Relaxed point defects in Ta5Mo4Fe (P4/mmm)

Each is one defect in a periodic cell, named by the atoms that it adds and removes. Nearby atoms may have rearranged, and its site needn't be the most stable one. Unless it was free, the lattice is the bulk crystal's, which may come from another functional.

Ca in place of one Fe atom (CaFe15Mo64Ta80, net moment 2.3 μB), relaxed in r2SCAN:
160
Lattice="6.3975 6.3975 0 6.3975 -6.3975 0 0 0 -31.739" pbc="T T T"
Mo 4.798 -1.599 -30.145
Mo 7.997 -1.597 -30.148
Mo 1.599 1.599 -30.136
Mo 4.801 1.599 -30.148
Mo 7.997 1.599 -30.145
Mo 11.193 1.599 -30.148
Mo 4.798 4.798 -30.145
Mo 7.997 4.795 -30.148
Ta 6.397 -3.198 -28.534
Ta 0 0 -28.534
Ta 3.199 0 -28.534
Ta 6.403 0.006 -28.523
Ta 9.591 0.006 -28.523
Ta 3.199 3.199 -28.534
Ta 6.403 3.193 -28.523
Ta 9.591 3.193 -28.523
Mo 4.798 -1.599 -26.913
Mo 7.997 -1.589 -26.913
Mo 1.599 1.599 -26.898
Mo 4.809 1.599 -26.913
Mo 7.997 1.599 -26.907
Mo 11.185 1.599 -26.913
Mo 4.798 4.798 -26.913
Mo 7.997 4.788 -26.913
Ta 6.321 -3.122 -25.371
Ta 3.275 -0.077 -25.371
Ta 3.275 3.275 -25.371
Ta 6.321 6.321 -25.371
Ta 6.418 0.02 -25.311
Ta 9.576 0.02 -25.311
Ta 6.418 3.178 -25.311
Ta 9.576 3.178 -25.311
Fe 4.798 -1.599 -23.804
Fe 7.997 -1.582 -23.804
Ca 1.599 1.599 -23.804
Fe 4.816 1.599 -23.804
Fe 7.997 1.599 -23.804
Fe 11.178 1.599 -23.804
Fe 4.798 4.798 -23.804
Fe 7.997 4.781 -23.804
Ta 6.418 0.02 -22.297
Ta 9.576 0.02 -22.297
Ta 6.418 3.178 -22.297
Ta 9.576 3.178 -22.297
Ta 6.321 -3.122 -22.237
Ta 3.275 -0.077 -22.237
Ta 3.275 3.275 -22.237
Ta 6.321 6.321 -22.237
Mo 4.798 -1.599 -20.696
Mo 7.997 -1.589 -20.695
Mo 1.599 1.599 -20.71
Mo 4.809 1.599 -20.695
Mo 7.997 1.599 -20.701
Mo 11.185 1.599 -20.695
Mo 4.798 4.798 -20.696
Mo 7.997 4.788 -20.695
Ta 6.397 -3.198 -19.074
Ta 0 0 -19.074
Ta 3.199 0 -19.074
Ta 6.403 0.006 -19.085
Ta 9.591 0.006 -19.085
Ta 3.199 3.199 -19.074
Ta 6.403 3.193 -19.085
Ta 9.591 3.193 -19.085
Mo 4.798 -1.599 -17.463
Mo 7.997 -1.597 -17.461
Mo 1.599 1.599 -17.472
Mo 4.801 1.599 -17.461
Mo 7.997 1.599 -17.463
Mo 11.193 1.599 -17.461
Mo 4.798 4.798 -17.463
Mo 7.997 4.795 -17.461
Ta 3.199 -3.199 -15.851
Ta 6.397 -3.198 -15.853
Ta 3.2 -0.001 -15.853
Ta 6.397 0 -15.851
Ta 9.596 0 -15.851
Ta 3.2 3.2 -15.853
Ta 6.397 3.199 -15.851
Ta 6.397 6.397 -15.853
Mo 4.799 -4.798 -14.241
Mo 1.599 -1.599 -14.241
Mo 4.798 -1.599 -14.239
Mo 7.997 -1.6 -14.241
Mo 1.599 1.599 -14.241
Mo 4.798 1.599 -14.241
Mo 7.997 1.599 -14.241
Mo 4.798 4.798 -14.239
Ta 3.199 -3.199 -12.621
Ta 6.398 -3.199 -12.624
Ta 0 0 -12.624
Ta 3.199 0 -12.624
Ta 6.398 0 -12.621
Ta 9.596 0 -12.621
Ta 3.199 3.199 -12.624
Ta 6.398 3.199 -12.621
Mo 4.798 -4.798 -11.009
Mo 1.599 -1.6 -11.009
Mo 4.798 -1.599 -11.007
Mo 7.997 -1.599 -11.009
Mo 1.599 1.599 -11.008
Mo 4.799 1.599 -11.009
Mo 7.997 1.599 -11.009
Mo 4.798 4.798 -11.007
Ta 3.199 -3.199 -9.436
Ta 6.397 -3.199 -9.436
Ta 0 0 -9.436
Ta 3.199 0 -9.436
Ta 6.397 0 -9.436
Ta 9.596 0 -9.436
Ta 3.199 3.199 -9.436
Ta 6.397 3.199 -9.436
Fe 4.799 -4.798 -7.935
Fe 1.599 -1.599 -7.935
Fe 4.798 -1.599 -7.935
Fe 7.997 -1.6 -7.935
Fe 1.599 1.599 -7.935
Fe 4.798 1.599 -7.935
Fe 7.997 1.599 -7.935
Fe 4.798 4.798 -7.935
Ta 3.199 -3.199 -6.434
Ta 6.397 -3.199 -6.433
Ta 0 0 -6.433
Ta 3.199 0 -6.433
Ta 6.397 0 -6.434
Ta 9.596 0 -6.434
Ta 3.199 3.199 -6.433
Ta 6.397 3.199 -6.434
Mo 4.798 -4.798 -4.86
Mo 1.599 -1.6 -4.86
Mo 4.798 -1.599 -4.862
Mo 7.997 -1.599 -4.86
Mo 1.599 1.599 -4.861
Mo 4.799 1.599 -4.86
Mo 7.997 1.599 -4.861
Mo 4.798 4.798 -4.862
Ta 3.199 -3.199 -3.248
Ta 6.398 -3.199 -3.246
Ta 0 0 -3.246
Ta 3.199 0 -3.246
Ta 6.398 0 -3.248
Ta 9.596 0 -3.248
Ta 3.199 3.199 -3.246
Ta 6.398 3.199 -3.248
Mo 4.799 -4.798 -1.628
Mo 1.599 -1.599 -1.628
Mo 4.798 -1.599 -1.63
Mo 7.997 -1.6 -1.628
Mo 1.599 1.599 -1.629
Mo 4.798 1.599 -1.628
Mo 7.997 1.599 -1.629
Mo 4.798 4.798 -1.63
Ta 3.199 -3.199 -0.018
Ta 6.397 -3.198 -0.016
Ta 3.2 -0.001 -0.016
Ta 6.397 0 -0.018
Ta 9.596 0 -0.018
Ta 3.2 3.2 -0.016
Ta 6.397 3.199 -0.018
Ta 6.397 6.397 -0.016

Ag in place of one Ta atom (AgFe16Mo64Ta79, net moment 2.4 μB), relaxed in r2SCAN:
160
Lattice="6.3975 6.3975 0 6.3975 -6.3975 0 0 0 -31.739" pbc="T T T"
Mo 4.798 -4.798 -30.117
Mo 1.6 -1.6 -30.117
Mo 4.798 -1.599 -30.126
Mo 7.997 -1.599 -30.126
Mo 1.6 1.6 -30.117
Mo 4.798 1.599 -30.126
Mo 7.997 1.599 -30.126
Mo 4.798 4.798 -30.117
Ta 3.199 -3.199 -28.526
Ta 6.397 -3.204 -28.496
Ta 0 0 -28.504
Ta 3.193 0 -28.496
Ta 6.397 0 -28.5
Ta 9.602 0 -28.496
Ta 3.199 3.199 -28.526
Ta 6.397 3.204 -28.496
Mo 4.798 -4.798 -26.886
Mo 1.6 -1.6 -26.886
Mo 4.795 -1.603 -26.888
Mo 8 -1.603 -26.888
Mo 1.6 1.6 -26.886
Mo 4.795 1.603 -26.888
Mo 8 1.603 -26.888
Mo 4.798 4.798 -26.886
Ta 3.199 -3.199 -25.335
Ta 6.397 -3.219 -25.311
Ta 3.179 0 -25.311
Ta 6.397 0 -25.308
Ta 9.616 0 -25.311
Ta 3.199 3.199 -25.335
Ta 6.397 3.219 -25.311
Ag 0 0 -25.211
Fe 4.759 -4.759 -23.784
Fe 1.638 -1.638 -23.784
Fe 4.796 -1.602 -23.812
Fe 7.999 -1.602 -23.812
Fe 1.638 1.638 -23.784
Fe 4.796 1.602 -23.812
Fe 7.999 1.602 -23.812
Fe 4.759 4.759 -23.784
Ta 3.199 -3.199 -22.289
Ta 6.397 -3.194 -22.301
Ta 0 0 -22.347
Ta 3.203 0 -22.301
Ta 6.397 0 -22.299
Ta 9.592 0 -22.301
Ta 3.199 3.199 -22.289
Ta 6.397 3.194 -22.301
Mo 4.801 -4.801 -20.729
Mo 1.596 -1.596 -20.729
Mo 4.799 -1.599 -20.721
Mo 7.996 -1.599 -20.721
Mo 1.596 1.596 -20.729
Mo 4.799 1.599 -20.721
Mo 7.996 1.599 -20.721
Mo 4.801 4.801 -20.729
Ta 3.199 -3.199 -19.099
Ta 6.397 -3.2 -19.107
Ta 0 0 -19.116
Ta 3.198 0 -19.107
Ta 6.397 0 -19.106
Ta 9.597 0 -19.107
Ta 3.199 3.199 -19.099
Ta 6.397 3.2 -19.107
Mo 4.799 -4.799 -17.486
Mo 1.599 -1.599 -17.486
Mo 4.798 -1.6 -17.483
Mo 7.997 -1.6 -17.483
Mo 1.599 1.599 -17.486
Mo 4.798 1.6 -17.483
Mo 7.997 1.6 -17.483
Mo 4.799 4.799 -17.486
Ta 3.199 -3.199 -15.868
Ta 6.397 -3.199 -15.87
Ta 0 0 -15.874
Ta 3.198 0 -15.87
Ta 6.397 0 -15.871
Ta 9.597 0 -15.87
Ta 3.199 3.199 -15.868
Ta 6.397 3.199 -15.87
Mo 4.798 -4.798 -14.256
Mo 1.599 -1.599 -14.256
Mo 4.798 -1.599 -14.255
Mo 7.997 -1.599 -14.255
Mo 1.599 1.599 -14.256
Mo 4.798 1.599 -14.255
Mo 7.997 1.599 -14.255
Mo 4.798 4.798 -14.256
Ta 3.199 -3.199 -12.633
Ta 6.397 -3.199 -12.634
Ta 0 0 -12.635
Ta 3.199 0 -12.634
Ta 6.397 0 -12.634
Ta 9.596 0 -12.634
Ta 3.199 3.199 -12.633
Ta 6.397 3.199 -12.634
Mo 4.798 -4.798 -11.017
Mo 1.599 -1.599 -11.017
Mo 4.798 -1.599 -11.016
Mo 7.997 -1.599 -11.016
Mo 1.599 1.599 -11.017
Mo 4.798 1.599 -11.016
Mo 7.997 1.599 -11.016
Mo 4.798 4.798 -11.017
Ta 3.199 -3.199 -9.44
Ta 6.397 -3.199 -9.44
Ta 0 0 -9.441
Ta 3.199 0 -9.44
Ta 6.397 0 -9.439
Ta 9.596 0 -9.44
Ta 3.199 3.199 -9.44
Ta 6.397 3.199 -9.44
Fe 4.799 -4.799 -7.935
Fe 1.599 -1.599 -7.935
Fe 4.798 -1.6 -7.935
Fe 7.997 -1.6 -7.935
Fe 1.599 1.599 -7.935
Fe 4.798 1.6 -7.935
Fe 7.997 1.6 -7.935
Fe 4.799 4.799 -7.935
Ta 3.199 -3.199 -6.43
Ta 6.397 -3.199 -6.43
Ta 0 0 -6.429
Ta 3.199 0 -6.43
Ta 6.397 0 -6.428
Ta 9.596 0 -6.43
Ta 3.199 3.199 -6.43
Ta 6.397 3.199 -6.43
Mo 4.798 -4.798 -4.854
Mo 1.599 -1.599 -4.854
Mo 4.798 -1.599 -4.853
Mo 7.997 -1.599 -4.853
Mo 1.599 1.599 -4.854
Mo 4.798 1.599 -4.853
Mo 7.997 1.599 -4.853
Mo 4.798 4.798 -4.854
Ta 3.199 -3.199 -3.238
Ta 6.397 -3.199 -3.236
Ta 0 0 -3.232
Ta 3.198 0 -3.236
Ta 6.397 0 -3.233
Ta 9.597 0 -3.236
Ta 3.199 3.199 -3.238
Ta 6.397 3.199 -3.236
Mo 4.798 -4.798 -1.613
Mo 1.599 -1.599 -1.613
Mo 4.798 -1.599 -1.615
Mo 7.997 -1.599 -1.615
Mo 1.599 1.599 -1.613
Mo 4.798 1.599 -1.615
Mo 7.997 1.599 -1.615
Mo 4.798 4.798 -1.613
Ta 3.199 -3.199 -0.008
Ta 6.397 -3.2 0.002
Ta 0 0 0.003
Ta 3.198 0 0.002
Ta 6.397 0 0.003
Ta 9.597 0 0.002
Ta 3.199 3.199 -0.008
Ta 6.397 3.2 0.002

Ag in place of one Mo atom (AgFe16Mo63Ta80, net moment 0.3 μB), relaxed in r2SCAN:
160
Lattice="6.3975 6.3975 0 6.3975 -6.3975 0 0 0 -31.739" pbc="T T T"
Ta 3.2 -3.198 -31.731
Ta 6.396 -0.001 -31.731
Ta 9.597 -0.001 -31.731
Ta 6.396 3.2 -31.731
Mo 4.819 -4.798 -30.124
Mo 1.599 -1.578 -30.124
Mo 4.798 -1.599 -30.123
Mo 7.997 -1.621 -30.124
Ag 1.599 1.599 -30.125
Mo 4.777 1.599 -30.124
Mo 7.997 1.599 -30.126
Mo 4.798 4.798 -30.123
Ta 3.199 -3.198 -28.507
Ta 6.368 -3.169 -28.468
Ta 3.229 -0.03 -28.468
Ta 6.397 -0.001 -28.507
Ta 9.597 -0.001 -28.507
Ta 3.229 3.229 -28.468
Ta 6.397 3.199 -28.507
Ta 6.368 6.368 -28.468
Mo 4.8 -4.798 -26.886
Mo 1.599 -1.597 -26.886
Mo 4.798 -1.599 -26.867
Mo 7.997 -1.601 -26.886
Mo 1.599 1.599 -26.914
Mo 4.796 1.599 -26.886
Mo 7.997 1.599 -26.889
Mo 4.798 4.798 -26.867
Ta 6.399 -3.2 -25.315
Ta 0.002 0.002 -25.315
Ta 3.197 0.002 -25.315
Ta 6.402 0.005 -25.303
Ta 9.592 0.005 -25.303
Ta 3.197 3.197 -25.315
Ta 6.402 3.194 -25.303
Ta 9.592 3.194 -25.303
Fe 4.798 -1.599 -23.799
Fe 7.997 -1.598 -23.803
Fe 1.599 1.599 -23.812
Fe 4.8 1.599 -23.803
Fe 7.997 1.599 -23.801
Fe 11.194 1.599 -23.803
Fe 4.798 4.798 -23.799
Fe 7.997 4.797 -23.803
Ta 3.2 -3.198 -22.296
Ta 6.397 -3.198 -22.301
Ta 0 0 -22.301
Ta 3.199 0 -22.301
Ta 6.396 -0.001 -22.296
Ta 9.597 -0.001 -22.296
Ta 3.199 3.199 -22.301
Ta 6.396 3.2 -22.296
Mo 4.799 -4.798 -20.722
Mo 1.599 -1.599 -20.722
Mo 4.798 -1.599 -20.721
Mo 7.997 -1.6 -20.722
Mo 1.599 1.599 -20.725
Mo 4.797 1.599 -20.722
Mo 7.997 1.599 -20.722
Mo 4.798 4.798 -20.721
Ta 3.199 -3.199 -19.104
Ta 6.398 -3.199 -19.107
Ta 0.001 0.001 -19.107
Ta 3.198 0.001 -19.107
Ta 6.398 0 -19.104
Ta 9.596 0 -19.104
Ta 3.198 3.198 -19.107
Ta 6.398 3.199 -19.104
Mo 4.798 -4.798 -17.484
Mo 1.599 -1.6 -17.484
Mo 4.798 -1.599 -17.483
Mo 7.997 -1.599 -17.484
Mo 1.599 1.599 -17.483
Mo 4.799 1.599 -17.484
Mo 7.997 1.599 -17.483
Mo 4.798 4.798 -17.483
Ta 3.199 -3.199 -15.869
Ta 6.397 -3.199 -15.87
Ta 0 0 -15.87
Ta 3.199 0 -15.87
Ta 6.398 0 -15.869
Ta 9.596 0 -15.869
Ta 3.199 3.199 -15.87
Ta 6.398 3.199 -15.869
Mo 4.798 -4.798 -14.256
Mo 1.599 -1.599 -14.256
Mo 4.798 -1.599 -14.255
Mo 7.997 -1.6 -14.256
Mo 1.599 1.599 -14.256
Mo 4.798 1.599 -14.256
Mo 7.997 1.599 -14.255
Mo 4.798 4.798 -14.255
Ta 3.199 -3.199 -12.634
Ta 6.397 -3.199 -12.633
Ta 0 0 -12.633
Ta 3.199 0 -12.633
Ta 6.398 0 -12.634
Ta 9.596 0 -12.634
Ta 3.199 3.199 -12.633
Ta 6.398 3.199 -12.634
Mo 4.797 -4.798 -11.017
Mo 1.599 -1.6 -11.017
Mo 4.798 -1.599 -11.018
Mo 7.997 -1.599 -11.017
Mo 1.599 1.599 -11.018
Mo 4.799 1.599 -11.017
Mo 7.997 1.599 -11.017
Mo 4.798 4.798 -11.018
Ta 3.199 -3.199 -9.441
Ta 6.398 -3.199 -9.44
Ta 0 0 -9.44
Ta 3.199 0 -9.44
Ta 6.398 0 -9.441
Ta 9.596 0 -9.441
Ta 3.199 3.199 -9.44
Ta 6.398 3.199 -9.441
Fe 4.8 -4.798 -7.936
Fe 1.599 -1.597 -7.936
Fe 4.798 -1.599 -7.937
Fe 7.997 -1.601 -7.936
Fe 1.599 1.599 -7.935
Fe 4.796 1.599 -7.936
Fe 7.997 1.599 -7.935
Fe 4.798 4.798 -7.937
Ta 3.2 -3.197 -6.434
Ta 6.399 -3.2 -6.431
Ta 0.001 0.001 -6.431
Ta 3.197 0.001 -6.431
Ta 6.396 -0.001 -6.434
Ta 9.598 -0.001 -6.434
Ta 3.197 3.197 -6.431
Ta 6.396 3.2 -6.434
Mo 4.798 -4.798 -4.854
Mo 1.599 -1.6 -4.854
Mo 4.798 -1.599 -4.859
Mo 7.997 -1.599 -4.854
Mo 1.599 1.599 -4.852
Mo 4.799 1.599 -4.854
Mo 7.997 1.599 -4.855
Mo 4.798 4.798 -4.859
Ta 6.399 -3.2 -3.23
Ta 0.002 0.002 -3.23
Ta 3.197 0.002 -3.23
Ta 6.399 0.002 -3.241
Ta 9.594 0.002 -3.241
Ta 3.197 3.197 -3.23
Ta 6.399 3.197 -3.241
Ta 9.594 3.197 -3.241
Mo 4.801 -4.798 -1.613
Mo 1.599 -1.596 -1.613
Mo 4.798 -1.599 -1.629
Mo 7.997 -1.602 -1.613
Mo 1.599 1.599 -1.598
Mo 4.795 1.599 -1.613
Mo 7.997 1.599 -1.614
Mo 4.798 4.798 -1.629
Ta 6.368 -3.169 -0.03
Ta 3.228 -0.029 -0.03
Ta 3.228 3.228 -0.03
Ta 6.368 6.368 -0.03

Ag in place of one Fe atom (AgFe15Mo64Ta80, net moment 1.6 μB), relaxed in r2SCAN:
160
Lattice="6.3975 6.3975 0 6.3975 -6.3975 0 0 0 -31.739" pbc="T T T"
Mo 4.798 -4.798 -30.133
Mo 1.599 -1.6 -30.133
Mo 4.798 -1.599 -30.136
Mo 7.997 -1.599 -30.133
Mo 1.599 1.599 -30.129
Mo 4.798 1.599 -30.133
Mo 7.997 1.599 -30.135
Mo 4.798 4.798 -30.136
Ta 6.399 -3.2 -28.509
Ta 0.002 0.002 -28.509
Ta 3.197 0.002 -28.509
Ta 6.4 0.003 -28.515
Ta 9.593 0.003 -28.515
Ta 3.197 3.197 -28.509
Ta 6.4 3.196 -28.515
Ta 9.593 3.196 -28.515
Mo 4.798 -1.599 -26.908
Mo 7.997 -1.596 -26.893
Mo 1.599 1.599 -26.875
Mo 4.801 1.599 -26.893
Mo 7.997 1.599 -26.897
Mo 11.193 1.599 -26.893
Mo 4.798 4.798 -26.908
Mo 7.997 4.795 -26.893
Ta 6.35 -3.152 -25.342
Ta 3.246 -0.047 -25.342
Ta 6.407 0.01 -25.313
Ta 9.587 0.01 -25.313
Ta 3.246 3.246 -25.342
Ta 6.407 3.189 -25.313
Ta 9.587 3.189 -25.313
Ta 6.35 6.35 -25.342
Fe 4.798 -1.599 -23.804
Fe 7.997 -1.571 -23.804
Ag 1.599 1.599 -23.804
Fe 4.827 1.599 -23.804
Fe 7.997 1.599 -23.804
Fe 11.167 1.599 -23.804
Fe 4.798 4.798 -23.804
Fe 7.997 4.77 -23.804
Ta 6.35 -3.152 -22.266
Ta 3.246 -0.047 -22.266
Ta 6.407 0.01 -22.296
Ta 9.587 0.01 -22.296
Ta 3.246 3.246 -22.266
Ta 6.407 3.189 -22.296
Ta 9.587 3.189 -22.296
Ta 6.35 6.35 -22.266
Mo 4.798 -1.599 -20.7
Mo 7.997 -1.596 -20.716
Mo 1.599 1.599 -20.733
Mo 4.801 1.599 -20.716
Mo 7.997 1.599 -20.711
Mo 11.193 1.599 -20.716
Mo 4.798 4.798 -20.7
Mo 7.997 4.795 -20.716
Ta 6.399 -3.2 -19.099
Ta 0.002 0.002 -19.099
Ta 3.197 0.002 -19.099
Ta 6.4 0.003 -19.094
Ta 9.593 0.003 -19.094
Ta 3.197 3.197 -19.099
Ta 6.4 3.196 -19.094
Ta 9.593 3.196 -19.094
Mo 4.798 -4.798 -17.476
Mo 1.599 -1.6 -17.476
Mo 4.798 -1.599 -17.472
Mo 7.997 -1.599 -17.476
Mo 1.599 1.599 -17.479
Mo 4.798 1.599 -17.476
Mo 7.997 1.599 -17.473
Mo 4.798 4.798 -17.472
Ta 3.199 -3.198 -15.861
Ta 6.398 -3.199 -15.864
Ta 0 0 -15.864
Ta 3.199 0 -15.864
Ta 6.397 -0.001 -15.861
Ta 9.597 -0.001 -15.861
Ta 3.199 3.199 -15.864
Ta 6.397 3.199 -15.861
Mo 1.599 1.599 -14.25
Mo 4.799 -4.798 -14.25
Mo 1.599 -1.599 -14.25
Mo 4.798 -1.599 -14.249
Mo 7.997 -1.6 -14.25
Mo 4.798 1.599 -14.25
Mo 7.997 1.599 -14.25
Mo 4.798 4.798 -14.249
Ta 3.199 -3.199 -12.629
Ta 6.397 -3.199 -12.63
Ta 0 0 -12.63
Ta 3.199 0 -12.63
Ta 6.398 0 -12.629
Ta 9.596 0 -12.629
Ta 3.199 3.199 -12.63
Ta 6.398 3.199 -12.629
Mo 4.798 -4.798 -11.014
Mo 1.599 -1.599 -11.014
Mo 4.798 -1.599 -11.012
Mo 7.997 -1.599 -11.014
Mo 1.599 1.599 -11.013
Mo 4.798 1.599 -11.014
Mo 7.997 1.599 -11.013
Mo 4.798 4.798 -11.012
Ta 3.199 -3.199 -9.438
Ta 6.398 -3.199 -9.438
Ta 0 0 -9.438
Ta 3.199 0 -9.438
Ta 6.398 0 -9.438
Ta 9.596 0 -9.438
Ta 3.199 3.199 -9.438
Ta 6.398 3.199 -9.438
Fe 4.798 -4.798 -7.935
Fe 1.599 -1.6 -7.935
Fe 4.798 -1.599 -7.935
Fe 7.997 -1.599 -7.935
Fe 1.599 1.599 -7.935
Fe 4.799 1.599 -7.935
Fe 7.997 1.599 -7.935
Fe 4.798 4.798 -7.935
Ta 3.199 -3.199 -6.431
Ta 6.398 -3.199 -6.431
Ta 0 0 -6.431
Ta 3.199 0 -6.431
Ta 6.398 0 -6.431
Ta 9.596 0 -6.431
Ta 3.199 3.199 -6.431
Ta 6.398 3.199 -6.431
Mo 4.798 -4.798 -4.856
Mo 1.599 -1.599 -4.856
Mo 4.798 -1.599 -4.857
Mo 7.997 -1.599 -4.856
Mo 1.599 1.599 -4.856
Mo 4.798 1.599 -4.856
Mo 7.997 1.599 -4.856
Mo 4.798 4.798 -4.857
Ta 3.199 -3.199 -3.241
Ta 6.397 -3.199 -3.24
Ta 0 0 -3.24
Ta 3.199 0 -3.24
Ta 6.398 0 -3.241
Ta 9.596 0 -3.241
Ta 3.199 3.199 -3.24
Ta 6.398 3.199 -3.241
Mo 4.799 -4.798 -1.62
Mo 1.599 -1.599 -1.62
Mo 4.798 -1.599 -1.621
Mo 7.997 -1.6 -1.62
Mo 1.599 1.599 -1.619
Mo 4.798 1.599 -1.62
Mo 7.997 1.599 -1.62
Mo 4.798 4.798 -1.621
Ta 3.199 -3.198 -0.008
Ta 6.398 -3.199 -0.006
Ta 0 0 -0.006
Ta 3.199 0 -0.006
Ta 6.397 -0.001 -0.008
Ta 9.597 -0.001 -0.008
Ta 3.199 3.199 -0.006
Ta 6.397 3.199 -0.008

Sc in place of one Ta atom (Fe16Mo64ScTa79, net moment 0.1 μB), relaxed in r2SCAN:
160
Lattice="6.3975 6.3975 0 6.3975 -6.3975 0 0 0 -31.739" pbc="T T T"
Mo 4.799 -4.799 -30.131
Mo 1.598 -1.598 -30.131
Mo 4.799 -1.599 -30.131
Mo 7.996 -1.599 -30.131
Mo 1.598 1.598 -30.131
Mo 4.799 1.599 -30.131
Mo 7.996 1.599 -30.131
Mo 4.799 4.799 -30.131
Ta 3.199 -3.199 -28.513
Ta 6.397 -3.2 -28.51
Ta 0 0 -28.499
Ta 3.198 0 -28.51
Ta 6.397 0 -28.508
Ta 9.597 0 -28.51
Ta 3.199 3.199 -28.513
Ta 6.397 3.2 -28.51
Mo 4.783 -4.783 -26.906
Mo 1.614 -1.614 -26.906
Mo 4.802 -1.595 -26.89
Mo 7.993 -1.595 -26.89
Mo 1.614 1.614 -26.906
Mo 4.802 1.595 -26.89
Mo 7.993 1.595 -26.89
Mo 4.783 4.783 -26.906
Ta 3.199 -3.199 -25.321
Ta 6.397 -3.203 -25.314
Ta 3.195 0 -25.314
Ta 6.397 0 -25.308
Ta 9.6 0 -25.314
Ta 3.199 3.199 -25.321
Ta 6.397 3.203 -25.314
Sc 0 0 -25.249
Fe 4.752 -4.752 -23.775
Fe 1.646 -1.646 -23.775
Fe 4.8 -1.598 -23.803
Fe 7.995 -1.598 -23.803
Fe 1.646 1.646 -23.775
Fe 4.8 1.598 -23.803
Fe 7.995 1.598 -23.803
Fe 4.752 4.752 -23.775
Ta 3.199 -3.199 -22.299
Ta 6.397 -3.2 -22.299
Ta 0 0 -22.277
Ta 3.198 0 -22.299
Ta 6.397 0 -22.299
Ta 9.597 0 -22.299
Ta 3.199 3.199 -22.299
Ta 6.397 3.2 -22.299
Mo 4.799 -4.799 -20.71
Mo 1.599 -1.599 -20.71
Mo 4.799 -1.599 -20.719
Mo 7.996 -1.599 -20.719
Mo 1.599 1.599 -20.71
Mo 4.799 1.599 -20.719
Mo 7.996 1.599 -20.719
Mo 4.799 4.799 -20.71
Ta 3.199 -3.199 -19.102
Ta 6.397 -3.197 -19.1
Ta 0 0 -19.096
Ta 3.2 0 -19.1
Ta 6.397 0 -19.102
Ta 9.595 0 -19.1
Ta 3.199 3.199 -19.102
Ta 6.397 3.197 -19.1
Mo 4.798 -4.798 -17.478
Mo 1.6 -1.6 -17.478
Mo 4.798 -1.599 -17.48
Mo 7.997 -1.599 -17.48
Mo 1.6 1.6 -17.478
Mo 4.798 1.599 -17.48
Mo 7.997 1.599 -17.48
Mo 4.798 4.798 -17.478
Ta 3.199 -3.199 -15.867
Ta 6.397 -3.198 -15.866
Ta 0 0 -15.864
Ta 3.199 0 -15.866
Ta 6.397 0 -15.867
Ta 9.596 0 -15.866
Ta 3.199 3.199 -15.867
Ta 6.397 3.198 -15.866
Mo 4.798 -4.798 -14.253
Mo 1.599 -1.599 -14.253
Mo 4.798 -1.599 -14.253
Mo 7.997 -1.599 -14.253
Mo 1.599 1.599 -14.253
Mo 4.798 1.599 -14.253
Mo 7.997 1.599 -14.253
Mo 4.798 4.798 -14.253
Ta 3.199 -3.199 -12.632
Ta 6.397 -3.199 -12.632
Ta 0 0 -12.63
Ta 3.199 0 -12.632
Ta 6.397 0 -12.632
Ta 9.596 0 -12.632
Ta 3.199 3.199 -12.632
Ta 6.397 3.199 -12.632
Mo 4.798 -4.798 -11.016
Mo 1.599 -1.599 -11.016
Mo 4.798 -1.599 -11.016
Mo 7.997 -1.599 -11.016
Mo 1.599 1.599 -11.016
Mo 4.798 1.599 -11.016
Mo 7.997 1.599 -11.016
Mo 4.798 4.798 -11.016
Ta 3.199 -3.199 -9.44
Ta 6.397 -3.199 -9.44
Ta 0 0 -9.44
Ta 3.199 0 -9.44
Ta 6.397 0 -9.439
Ta 9.596 0 -9.44
Ta 3.199 3.199 -9.44
Ta 6.397 3.199 -9.44
Fe 4.798 -4.798 -7.936
Fe 1.599 -1.599 -7.936
Fe 4.798 -1.599 -7.936
Fe 7.997 -1.599 -7.936
Fe 1.599 1.599 -7.936
Fe 4.798 1.599 -7.936
Fe 7.997 1.599 -7.936
Fe 4.798 4.798 -7.936
Ta 3.199 -3.199 -6.433
Ta 6.397 -3.199 -6.431
Ta 0 0 -6.432
Ta 3.199 0 -6.431
Ta 6.397 0 -6.431
Ta 9.596 0 -6.431
Ta 3.199 3.199 -6.433
Ta 6.397 3.199 -6.431
Mo 4.798 -4.798 -4.856
Mo 1.599 -1.599 -4.856
Mo 4.798 -1.599 -4.856
Mo 7.997 -1.599 -4.856
Mo 1.599 1.599 -4.856
Mo 4.798 1.599 -4.856
Mo 7.997 1.599 -4.856
Mo 4.798 4.798 -4.856
Ta 3.199 -3.199 -3.243
Ta 6.397 -3.199 -3.24
Ta 0 0 -3.239
Ta 3.199 0 -3.24
Ta 6.397 0 -3.239
Ta 9.596 0 -3.24
Ta 3.199 3.199 -3.243
Ta 6.397 3.199 -3.24
Mo 4.799 -4.799 -1.618
Mo 1.599 -1.599 -1.618
Mo 4.798 -1.6 -1.62
Mo 7.997 -1.6 -1.62
Mo 1.599 1.599 -1.618
Mo 4.798 1.6 -1.62
Mo 7.997 1.6 -1.62
Mo 4.799 4.799 -1.618
Ta 3.199 -3.199 -0.01
Ta 6.397 -3.198 -0.006
Ta 0 0 -0.001
Ta 3.199 0 -0.006
Ta 6.397 0 -0.004
Ta 9.596 0 -0.006
Ta 3.199 3.199 -0.01
Ta 6.397 3.198 -0.006
